Relaxed surfaces of Ga2S3 (Cc)

Miller indices refer to the conventional cell with roughly a = 11.1 Å, b = 6.4 Å, c = 7.0 Å, beta = 121.2°. A slab's termination, or an adsorbate's site, needn't be the most stable one. Unless it was free, the lattice is the bulk crystal's, which may come from another functional.

A (51-1) slab (20 Ga and 30 S atoms), relaxed in r2SCAN+rVV10 with the first 20 atoms held:
50
Lattice="9.5076 0 0 3.3931 10.9888 0 0 0 25.6488" pbc="T T F"
S 4.862 5.334 11.078
S 4.409 8.864 11.109
Ga 10.209 4.741 11.282
Ga 7.201 2.419 11.844
S 2.076 2.964 11.822
S 11.027 6.73 11.75
Ga 6.771 6.043 11.909
S 8.723 0.796 12.516
S 8.26 4.379 12.504
Ga 4.021 3.975 12.593
S 9.173 9.598 13.132
S 5.327 2.139 13.163
Ga 5.013 9.006 13.336
S 2.437 0.005 13.805
Ga 11.513 6.683 13.898
S 6.387 7.229 13.876
Ga 11.083 10.308 13.963
S 3.527 5.061 14.571
Ga 8.332 8.239 14.647
S 3.064 8.643 14.558
S 9.764 7.377 7.158
S 6.777 5.023 7.338
S 3.374 4.786 7.377
Ga 5.015 6.236 7.622
S 4.963 8.424 7.685
Ga 11.061 5.813 7.856
Ga 8.258 6.241 8.417
S 0.431 1.012 9.042
S 9.666 4.478 9.099
S 7.143 10.953 9.464
Ga 6.065 8.83 9.575
S 10.668 9.542 9.707
S 6.418 2.368 9.766
Ga 5.974 0.245 9.859
Ga 2.221 1.475 10.155
S 7.749 7.47 10.325
Ga 12.456 10.586 10.55
S 10.167 2.742 14.544
Ga 6.036 2.381 15.408
S 9.79 6.549 15.387
Ga 9.025 4.383 15.783
S 7.473 0.652 15.93
Ga 2.432 3.405 15.878
S 6.823 4.373 16.005
Ga 6.419 10.768 15.984
Ga 9.644 1.48 16.431
S 4.049 1.951 16.525
S 7.806 9.16 16.606
S 4.609 10.804 17.32
S 10.314 3.606 17.571

A (10-1) slab (12 Ga and 18 S atoms), relaxed in r2SCAN+rVV10 with the first 10 atoms held:
30
Lattice="6.4025 0 0 0 9.6243 0 0 0 23.1853" pbc="T T F"
S 3.794 4.196 10.453
S 5.81 9.008 10.453
Ga 2.578 2.308 11.001
Ga 0.623 7.12 11.001
S 0.553 2.844 11.673
S 2.648 7.656 11.673
Ga 5.97 0.939 12.173
Ga 3.634 5.751 12.173
S 3.74 1.273 12.733
S 5.864 6.085 12.733
S 2.646 3.709 6.912
S 0.556 8.521 6.912
Ga 3.817 2.198 7.942
S 5.97 2.299 7.895
Ga 5.787 7.01 7.942
S 3.633 7.111 7.895
Ga 0.461 0.375 8.593
Ga 2.74 5.188 8.593
S 2.71 0.745 9.305
S 0.492 5.557 9.305
S 2.649 4.656 13.911
S 0.553 9.468 13.911
Ga 3.773 2.658 14.613
Ga 5.831 7.47 14.613
Ga 0.698 1.647 15.288
Ga 2.503 6.459 15.288
S 5.738 3.312 15.398
S 3.866 8.125 15.398
S 2.588 1.863 16.326
S 0.613 6.675 16.326

A (201) slab (16 Ga and 24 S atoms), relaxed in r2SCAN+rVV10 with the first 16 atoms held:
40
Lattice="6.4025 0 0 -3.2013 10.9879 0 0 0 26.759" pbc="T T F"
S 0.539 5.085 11.187
S 2.648 0.425 11.546
Ga 2.769 4.656 11.677
S 3.794 6.668 12.163
Ga -2.578 10.939 12.264
S -0.539 1.919 12.712
S 0.553 8.247 13.071
Ga 3.634 1.49 13.203
S 2.609 3.501 13.688
Ga 2.578 7.773 13.789
S -2.663 9.74 14.237
S -0.553 5.081 14.596
Ga -0.432 9.311 14.728
S 3.794 0.335 15.213
Ga 3.824 4.607 15.314
S 2.663 6.574 15.762
S -2.565 9.912 7.052
S 3.949 0.587 7.772
Ga -0.646 9.992 8.02
S 2.611 6.858 8.451
Ga 5.987 0.171 8.608
S 0.635 2.085 9.051
Ga 0.805 6.568 9.582
S -0.578 8.314 9.667
S 3.763 3.664 9.99
Ga 3.613 7.88 10.174
Ga -0.629 2.985 10.602
S 2.606 9.863 10.639
Ga 0.467 6.005 16.325
S 0.461 1.653 16.429
S -0.586 8.14 16.715
Ga 2.684 1.561 16.836
S 3.718 3.498 17.317
Ga 0.676 9.552 17.886
Ga -0.421 3.162 18.036
S 2.778 9.186 18.164
Ga 0.328 0.285 18.399
S 0.475 5.147 18.361
S 2.711 0.261 18.772
S -0.5 1.777 19.787

A (31-1) slab (16 Ga and 24 S atoms), relaxed in r2SCAN+rVV10 with the first 15 atoms held:
40
Lattice="7.091 0 0 1.2314 9.4276 0 0 0 26.8309" pbc="T T F"
S 1.217 2.299 11.231
Ga 4.397 4.407 11.232
S 6.473 5.453 11.241
Ga 2.594 7.416 11.182
S 4.537 8.664 11.265
Ga 1.946 2.694 13.271
S 5.748 0.764 13.39
S 3.877 3.977 13.44
Ga 7.062 5.985 13.412
S 1.99 7.108 13.41
Ga 5.563 2.714 14.393
S 5.418 7.025 14.441
Ga 1.507 9.133 14.442
S 2.351 0.751 14.451
S 7.507 3.962 14.475
S 1.934 6.976 6.979
S 5.554 0.526 7.216
S 0.493 3.699 7.421
Ga 7.259 5.865 7.554
S 2.222 0.74 7.95
Ga 1.569 8.954 7.957
Ga 5.979 2.432 8.147
S 5.306 6.661 8.15
Ga 2.775 1.209 10.007
Ga 6.068 7.457 10.044
S 4.805 2.427 10.152
S 2.661 5.398 10.338
S 8.008 8.664 10.273
S 2.899 5.49 15.924
Ga 6.209 7.451 16.445
Ga 2.827 1.347 16.606
S 4.866 2.467 16.723
S 8.167 8.627 16.764
Ga 4.415 4.607 17.439
Ga 2.818 7.242 17.411
Ga 1.415 4.503 17.464
S 4.59 8.678 17.654
S 1.276 2.333 17.871
S 6.455 5.614 17.89
S 2.912 5.552 19.08

A (112) slab (20 Ga and 30 S atoms), relaxed in r2SCAN+rVV10 with the first 19 atoms held:
50
Lattice="6.421 0 0 -3.1789 14.2429 0 0 0 25.44" pbc="T T F"
S -1.784 12.603 10.622
Ga 1.407 6.782 10.784
S 0.372 4.716 11.035
Ga 0.396 13.056 11.243
S 1.456 10.992 11.43
S 3.568 3 11.663
Ga 4.575 4.956 11.7
S -1.784 9.252 12.069
S 0.415 1.383 12.534
Ga 0.267 9.553 12.814
S 1.445 7.573 12.969
Ga 4.635 1.752 13.131
S 0.422 13.93 13.382
Ga 3.625 8.027 13.59
S 4.685 5.962 13.777
S 3.618 12.213 14.01
Ga -1.796 14.169 14.046
S 1.445 4.223 14.415
S 0.465 10.596 14.881
S -2.845 12.748 6.675
S 1.384 4.991 7.381
S 0.354 11.483 7.838
S 4.665 3.368 7.913
Ga 6.117 0.032 7.974
Ga -1.8 11.422 8.307
Ga 3.248 4.891 8.465
S 3.515 9.57 8.686
S 1.169 1.617 8.809
Ga 0.19 3.852 8.873
Ga 1.375 9.996 9.166
S 0.291 8.035 9.386
S 4.684 0.246 9.802
S 3.614 6.355 10.155
Ga 0.424 0.362 10.583
Ga 3.512 4.587 15.227
S 4.64 2.542 15.262
Ga -1.754 10.719 15.392
S 3.583 8.775 15.749
Ga 0.371 2.994 15.95
S 1.423 0.843 16.095
Ga 3.322 13.281 16.445
Ga 1.378 9.059 16.491
S 0.082 7.31 16.644
Ga 1.343 5.559 17.076
S 1.312 13.915 17.052
S 3.54 5.574 17.205
S -1.829 11.685 17.525
Ga 0.451 11.979 17.503
S 0.276 3.827 17.972
S 1.499 10.299 18.366

A (11-2) slab (16 Ga and 24 S atoms), relaxed in r2SCAN+rVV10 with the first 16 atoms held:
40
Lattice="6.421 0 0 -3.1051 11.0736 0 0 0 26.9058" pbc="T T F"
S 1.395 3.872 11.124
Ga 0.383 5.812 11.356
S 0.452 10.201 11.511
Ga 4.525 1.182 11.943
S 4.624 5.527 12.07
S 0.322 0.746 12.499
S 1.443 7.066 13.006
Ga 0.254 9.002 13.492
S 3.518 2.189 13.621
Ga 4.585 4.094 13.899
S -1.797 8.53 14.142
Ga -2.809 10.47 14.374
S 0.365 3.785 14.529
Ga 1.333 5.84 14.962
S 1.432 10.184 15.088
S 3.551 5.403 15.517
S -1.722 8.578 6.909
S 1.519 10.604 7.256
Ga 3.481 9.92 8.113
S 3.637 5.443 8.416
Ga 3.613 0.744 8.7
Ga -1.58 7.293 8.754
S 1.39 0.816 8.997
S 0.425 7.28 9.698
S 4.641 2.314 9.988
S 3.431 8.833 10.213
Ga 3.392 4.454 10.336
Ga -1.743 10.539 10.871
S 1.417 0.753 15.94
Ga 0.211 2.602 16.421
S 0.24 6.77 16.646
Ga 3.388 3.732 16.935
Ga 1.33 8.706 16.928
S 4.767 2.208 17.552
S 3.225 7.829 17.863
Ga 1.976 0.855 18.191
S 1.625 3.24 18.199
S 0.148 9.957 18.565
Ga -2.081 9.417 18.733
S 0.375 0.225 19.634

A (11-2) slab (24 Ga and 36 S atoms), relaxed in r2SCAN+rVV10 with the first 16 atoms held:
60
Lattice="6.421 0 0 -3.1051 11.0736 0 0 0 32.9422" pbc="T T F"
S -1.797 8.53 14.142
Ga -2.809 10.47 14.374
S 0.365 3.785 14.529
Ga 1.333 5.84 14.962
S 1.432 10.184 15.088
S 3.551 5.403 15.517
S 1.356 0.65 16.025
Ga 0.167 2.586 16.51
S 0.326 6.846 16.639
Ga 1.393 8.752 16.918
S 4.537 2.114 17.16
Ga 3.525 4.054 17.392
S 3.594 8.443 17.547
Ga -1.859 10.497 17.98
S 1.345 3.768 18.106
S 0.359 10.061 18.535
S -1.793 8.625 6.921
S 1.475 10.609 7.314
Ga 3.451 9.967 8.169
S 3.609 5.455 8.419
Ga -1.634 7.326 8.746
Ga 3.576 0.738 8.768
S 1.355 0.848 9.057
S 0.426 7.304 9.588
S 4.637 2.299 10.041
Ga 3.403 4.42 10.323
S 3.426 8.86 10.262
Ga -1.782 10.589 10.951
S 1.446 3.866 11.211
Ga 0.39 5.805 11.174
S 0.423 10.23 11.549
Ga 4.492 1.208 12.03
S 4.644 5.494 12.022
S 0.31 0.802 12.594
S 1.457 7.028 13.029
Ga 0.28 8.921 13.468
S 3.539 2.191 13.747
Ga 4.584 4.124 13.813
S 4.591 5.332 19.074
Ga 3.404 7.276 19.528
S 0.324 0.39 19.755
Ga 1.304 2.341 19.818
S 1.404 6.75 20.308
Ga 0.319 8.65 20.373
S 3.504 2.082 20.483
Ga 4.388 4.146 20.998
S -1.801 8.338 21.232
S 0.247 3.608 21.509
S 1.449 10.077 21.897
Ga 3.339 0.857 22.363
S 3.348 4.971 22.744
Ga 0.094 1.931 22.907
Ga 4.477 6.877 23.066
S 1.496 0.431 23.519
S -0.087 5.971 24.034
Ga 1.937 10.143 24.149
S 4.746 1.461 24.17
S 3.25 8.195 24.611
Ga 1.045 7.607 24.797
S 0.334 9.515 25.586
